Relaxed structures: RbPbBi

Biaxial strain was applied to RbPbBi in the (11-20) plane. Positive strain is tensile. Indices refer to the conventional cell of the ordered crystal (P63mc). The atoms and the rest of the lattice relaxed, so that the only stress is the imposed one.

RbPbBi (P63mc), relaxed in N12 (VASP):
{"group": "P6_3mc", "cell": {"a": 4.743, "c": 13.365}, "sites": [["Bi", "2b", "1/3", "2/3", 0.3267], ["Pb", "2a", 0, 0, 0.2175], ["Rb", "2b", "1/3", "2/3", 0.0124]]}

RbPbBi (P63mc), +1% biaxial strain in the (11-20) plane, relaxed in HSE06 (VASP):
{"group": "Cmc2_1", "cell": {"a": 4.677, "b": 8.239, "c": 13.578}, "sites": [["Bi", "4a", 0, 0.3355, 0.1742], ["Pb", "4a", 0, 0.0036, 0.2812], ["Rb", "4a", 0, 0.3339, 0.4879]]}

RbPbBi (P63mc), +1% biaxial strain in the (11-20) plane, relaxed in PBEsol (VASP):
{"group": "Cmc2_1", "cell": {"a": 4.633, "b": 8.169, "c": 13.28}, "sites": [["Bi", "4a", 0, 0.3361, 0.1728], ["Pb", "4a", 0, 0.0045, 0.2832], ["Rb", "4a", 0, 0.3339, 0.4873]]}

RbPbBi (P63mc), +1% biaxial strain in the (11-20) plane, relaxed in r2SCAN (VASP):
{"group": "Cmc2_1", "cell": {"a": 4.685, "b": 8.257, "c": 13.443}, "sites": [["Bi", "4a", 0, 0.3357, 0.1737], ["Pb", "4a", 0, 0.0038, 0.2827], ["Rb", "4a", 0, 0.3339, 0.4869]]}

RbPbBi (P63mc), +1% biaxial strain in the (11-20) plane, relaxed in N12 (VASP):
{"group": "Cmc2_1", "cell": {"a": 4.709, "b": 8.296, "c": 13.5}, "sites": [["Bi", "4a", 0, 0.3353, 0.1736], ["Pb", "4a", 0, 0.0035, 0.2818], ["Rb", "4a", 0, 0.334, 0.4878]]}

RbPbBi (P63mc), +2% biaxial strain in the (11-20) plane, relaxed in HSE06 (VASP):
{"group": "Cmc2_1", "cell": {"a": 4.648, "b": 8.32, "c": 13.713}, "sites": [["Bi", "4a", 0, 0.3374, 0.1745], ["Pb", "4a", 0, 0.0066, 0.2805], ["Rb", "4a", 0, 0.3345, 0.4883]]}

RbPbBi (P63mc), +2% biaxial strain in the (11-20) plane, relaxed in PBEsol (VASP):
{"group": "Cmc2_1", "cell": {"a": 4.602, "b": 8.25, "c": 13.411}, "sites": [["Bi", "4a", 0, 0.3375, 0.1732], ["Pb", "4a", 0, 0.0072, 0.2826], ["Rb", "4a", 0, 0.3348, 0.4875]]}

RbPbBi (P63mc), +2% biaxial strain in the (11-20) plane, relaxed in r2SCAN (VASP):
{"group": "Cmc2_1", "cell": {"a": 4.654, "b": 8.339, "c": 13.576}, "sites": [["Bi", "4a", 0, 0.3376, 0.174], ["Pb", "4a", 0, 0.007, 0.2821], ["Rb", "4a", 0, 0.3345, 0.4872]]}

RbPbBi (P63mc), +2% biaxial strain in the (11-20) plane, relaxed in N12 (VASP):
{"group": "Cmc2_1", "cell": {"a": 4.678, "b": 8.378, "c": 13.634}, "sites": [["Bi", "4a", 0, 0.3376, 0.1741], ["Pb", "4a", 0, 0.007, 0.2812], ["Rb", "4a", 0, 0.3345, 0.4881]]}

RbPbBi (P63mc), +3% biaxial strain in the (11-20) plane, relaxed in HSE06 (VASP):
{"group": "Cmc2_1", "cell": {"a": 4.623, "b": 8.402, "c": 13.847}, "sites": [["Bi", "4a", 0, 0.3392, 0.1747], ["Pb", "4a", 0, 0.0093, 0.2797], ["Rb", "4a", 0, 0.335, 0.4889]]}

RbPbBi (P63mc), +3% biaxial strain in the (11-20) plane, relaxed in PBEsol (VASP):
{"group": "Cmc2_1", "cell": {"a": 4.573, "b": 8.331, "c": 13.543}, "sites": [["Bi", "4a", 0, 0.3396, 0.1735], ["Pb", "4a", 0, 0.0106, 0.2819], ["Rb", "4a", 0, 0.3352, 0.4879]]}

RbPbBi (P63mc), +3% biaxial strain in the (11-20) plane, relaxed in r2SCAN (VASP):
{"group": "Cmc2_1", "cell": {"a": 4.626, "b": 8.42, "c": 13.709}, "sites": [["Bi", "4a", 0, 0.3395, 0.1744], ["Pb", "4a", 0, 0.0099, 0.2814], ["Rb", "4a", 0, 0.335, 0.4875]]}

RbPbBi (P63mc), +3% biaxial strain in the (11-20) plane, relaxed in N12 (VASP):
{"group": "Cmc2_1", "cell": {"a": 4.651, "b": 8.46, "c": 13.767}, "sites": [["Bi", "4a", 0, 0.3392, 0.1743], ["Pb", "4a", 0, 0.0097, 0.2804], ["Rb", "4a", 0, 0.3351, 0.4886]]}

RbPbBi (P63mc), +3% biaxial strain in the (11-20) plane, other dimensions held, relaxed in HSE06 (VASP):
{"group": "Cmc2_1", "cell": {"a": 4.71, "b": 8.402, "c": 13.847}, "sites": [["Bi", "4a", 0, 0.3371, 0.1749], ["Pb", "4a", 0, 0.0058, 0.279], ["Rb", "4a", 0, 0.3343, 0.4894]]}

RbPbBi (P63mc), +3% biaxial strain in the (11-20) plane, other dimensions held, relaxed in PBEsol (VASP):
{"group": "Cmc2_1", "cell": {"a": 4.67, "b": 8.331, "c": 13.543}, "sites": [["Bi", "4a", 0, 0.3364, 0.1737], ["Pb", "4a", 0, 0.0056, 0.2809], ["Rb", "4a", 0, 0.3346, 0.4887]]}

RbPbBi (P63mc), +3% biaxial strain in the (11-20) plane, other dimensions held, relaxed in r2SCAN (VASP):
{"group": "Cmc2_1", "cell": {"a": 4.72, "b": 8.42, "c": 13.709}, "sites": [["Bi", "4a", 0, 0.3369, 0.1745], ["Pb", "4a", 0, 0.0057, 0.2806], ["Rb", "4a", 0, 0.3343, 0.4882]]}

RbPbBi (P63mc), +3% biaxial strain in the (11-20) plane, other dimensions held, relaxed in N12 (VASP):
{"group": "Cmc2_1", "cell": {"a": 4.742, "b": 8.46, "c": 13.767}, "sites": [["Bi", "4a", 0, 0.3373, 0.1745], ["Pb", "4a", 0, 0.0061, 0.2794], ["Rb", "4a", 0, 0.334, 0.4895]]}
